Relaxed structures: P63/mmc Re(10-10) on Fm-3m Cu(100)

6 cells of Re(10-10) on 11 of Cu(100), with [1-210] along [01-2]; the film is strained by −0.5% and −4.1% in the plane and +1.7% along its normal. The learned potential PET-MAD placed the film on the substrate, for up to three pairs of terminations. DFT then relaxed up to 6 Å on each side of the interface, with the rest of the substrate held and the rest of the film rigid, and the same atoms of each slab alone.

The interface (Cu77Re60), relaxed in r2SCAN+rVV10:
137
Lattice="2.5239 7.5718 0 -7.5718 5.0479 0 0 0 36" pbc="T T F"
Cu -2.524 2.523 6.567
Cu 0 2.523 6.567
Cu -5.048 5.047 6.567
Cu -2.524 5.047 6.567
Cu 0 5.047 6.567
Cu -5.048 7.571 6.567
Cu -2.524 7.57 6.567
Cu 0 7.57 6.567
Cu 2.524 7.571 6.567
Cu -5.048 10.095 6.567
Cu -2.524 10.095 6.567
Cu -1.263 1.261 8.285
Cu -3.787 3.784 8.285
Cu -1.263 3.784 8.285
Cu 1.261 3.784 8.285
Cu -6.311 6.308 8.285
Cu -3.787 6.308 8.285
Cu -1.263 6.308 8.285
Cu 1.261 6.308 8.285
Cu -3.787 8.832 8.285
Cu -1.263 8.832 8.285
Cu -3.787 11.356 8.285
Cu 0.001 0.001 10.063
Cu -2.523 2.525 10.063
Cu 0.001 2.525 10.063
Cu -5.047 5.049 10.063
Cu -2.523 5.049 10.063
Cu 0.001 5.049 10.063
Cu -5.047 7.573 10.063
Cu -2.523 7.573 10.063
Cu 0.001 7.573 10.063
Cu -5.047 10.097 10.063
Cu -2.523 10.097 10.063
Cu -1.262 1.262 11.817
Cu -3.786 3.786 11.817
Cu -1.262 3.786 11.817
Cu 1.262 3.786 11.817
Cu -6.31 6.31 11.817
Cu -3.786 6.31 11.817
Cu -1.262 6.31 11.817
Cu 1.262 6.31 11.817
Cu -3.786 8.834 11.817
Cu -1.262 8.834 11.817
Cu -3.786 11.358 11.817
Cu -0.018 2.488 13.597
Cu -2.522 2.554 13.621
Cu -5.062 5.034 13.589
Cu 0.001 5.048 13.585
Cu -2.507 5.065 13.6
Cu -5.078 7.55 13.575
Cu -2.493 7.594 13.575
Cu 0.019 7.608 13.597
Cu -5.063 10.079 13.602
Cu -2.511 10.11 13.589
Cu -5.05 12.589 13.621
Cu -3.793 6.335 15.275
Cu -3.777 8.807 15.278
Cu -1.261 1.263 15.399
Cu 1.196 3.646 15.366
Cu -3.813 3.858 15.406
Cu -1.212 3.868 15.378
Cu -6.311 6.185 15.434
Cu 1.216 6.23 15.38
Cu -1.194 6.45 15.365
Cu -1.263 8.957 15.435
Cu -3.757 11.286 15.412
Cu -2.461 5.339 16.977
Cu -5.109 9.805 16.978
Cu -2.454 2.752 17.094
Cu -4.977 7.322 17.122
Cu -2.597 7.815 17.129
Cu -5.119 12.396 17.103
Cu 0.015 7.705 17.249
Cu -0.012 2.395 17.256
Cu -4.833 4.946 17.433
Cu 0.001 5.047 17.42
Cu -2.729 10.191 17.438
Re -1.551 6.811 19.139
Re -5.994 8.335 19.139
Re -2.534 4.353 19.208
Re -6.608 5.769 19.158
Re -0.936 9.379 19.16
Re -4.999 10.789 19.209
Re -4.174 6.333 19.895
Re 0.898 7.576 19.945
Re -3.366 8.811 19.901
Re -0.867 2.521 19.952
Re -5.032 3.787 19.997
Re 0.018 5.05 20.079
Re -6.279 6.967 21.524
Re -1.259 8.178 21.525
Re -2.933 3.131 21.564
Re -2.129 5.662 21.561
Re -5.412 9.484 21.562
Re -4.608 12.015 21.563
Re -1.246 1.263 22.371
Re -0.404 3.777 22.392
Re -4.62 5.064 22.372
Re 0.436 6.322 22.391
Re -3.769 7.572 22.383
Re -2.92 10.083 22.372
Re -2.516 4.416 23.975
Re -6.707 5.685 23.971
Re -1.669 6.941 23.97
Re -5.871 8.205 23.97
Re -0.833 9.461 23.971
Re -5.024 10.729 23.976
Re -0.824 2.525 24.808
Re -5.031 3.787 24.808
Re 0.017 5.049 24.808
Re -4.19 6.311 24.808
Re 0.858 7.572 24.808
Re -3.348 8.834 24.808
Re -2.932 3.156 26.414
Re -2.091 5.68 26.414
Re -6.297 6.942 26.414
Re -1.249 8.204 26.414
Re -5.456 9.466 26.414
Re -4.615 11.99 26.414
Re -1.244 1.265 27.256
Re -0.403 3.789 27.256
Re -4.609 5.051 27.256
Re 0.438 6.313 27.256
Re -3.768 7.575 27.256
Re -2.927 10.099 27.256
Re -2.507 4.424 28.848
Re -6.713 5.686 28.848
Re -1.665 6.948 28.848
Re -5.872 8.21 28.848
Re -0.824 9.472 28.848
Re -5.031 10.734 28.848
Re -0.829 2.524 29.539
Re -5.035 3.786 29.539
Re 0.013 5.048 29.539
Re -4.194 6.31 29.539
Re 0.854 7.572 29.539
Re -3.353 8.834 29.539

The strained slab of P63/mmc Re(10-10) alone (Re60), relaxed in r2SCAN+rVV10:
60
Lattice="2.5239 7.5718 0 -7.5718 5.0479 0 0 0 24" pbc="T T F"
Re -2.505 4.415 6.815
Re -6.711 5.677 6.815
Re -1.663 6.939 6.815
Re -5.87 8.201 6.815
Re -0.822 9.463 6.815
Re -5.029 10.725 6.815
Re -0.821 2.523 7.558
Re -5.028 3.785 7.558
Re 0.02 5.047 7.558
Re -4.186 6.309 7.558
Re 0.862 7.571 7.558
Re -3.345 8.833 7.558
Re -2.926 3.153 9.128
Re -2.084 5.677 9.128
Re -6.291 6.939 9.128
Re -1.243 8.201 9.128
Re -5.45 9.463 9.128
Re -4.608 11.987 9.128
Re -1.242 1.261 9.979
Re -0.401 3.785 9.979
Re -4.608 5.047 9.979
Re 0.44 6.309 9.979
Re -3.766 7.571 9.979
Re -2.925 10.095 9.979
Re -2.505 4.415 11.572
Re -6.712 5.678 11.572
Re -1.664 6.939 11.572
Re -5.87 8.201 11.572
Re -0.822 9.463 11.572
Re -5.029 10.725 11.572
Re -0.821 2.522 12.409
Re -5.028 3.784 12.409
Re 0.02 5.046 12.409
Re -4.187 6.308 12.409
Re 0.861 7.57 12.409
Re -3.345 8.832 12.409
Re -2.929 3.154 14.015
Re -2.088 5.678 14.015
Re -6.294 6.94 14.015
Re -1.246 8.202 14.015
Re -5.453 9.464 14.015
Re -4.612 11.988 14.015
Re -1.241 1.262 14.857
Re -0.4 3.786 14.857
Re -4.606 5.048 14.857
Re 0.441 6.31 14.857
Re -3.765 7.572 14.857
Re -2.924 10.096 14.857
Re -2.504 4.422 16.449
Re -6.71 5.684 16.449
Re -1.662 6.946 16.449
Re -5.869 8.208 16.449
Re -0.821 9.47 16.449
Re -5.028 10.732 16.449
Re -0.826 2.522 17.14
Re -5.032 3.784 17.14
Re 0.016 5.046 17.14
Re -4.191 6.308 17.14
Re 0.857 7.57 17.14
Re -3.35 8.832 17.14
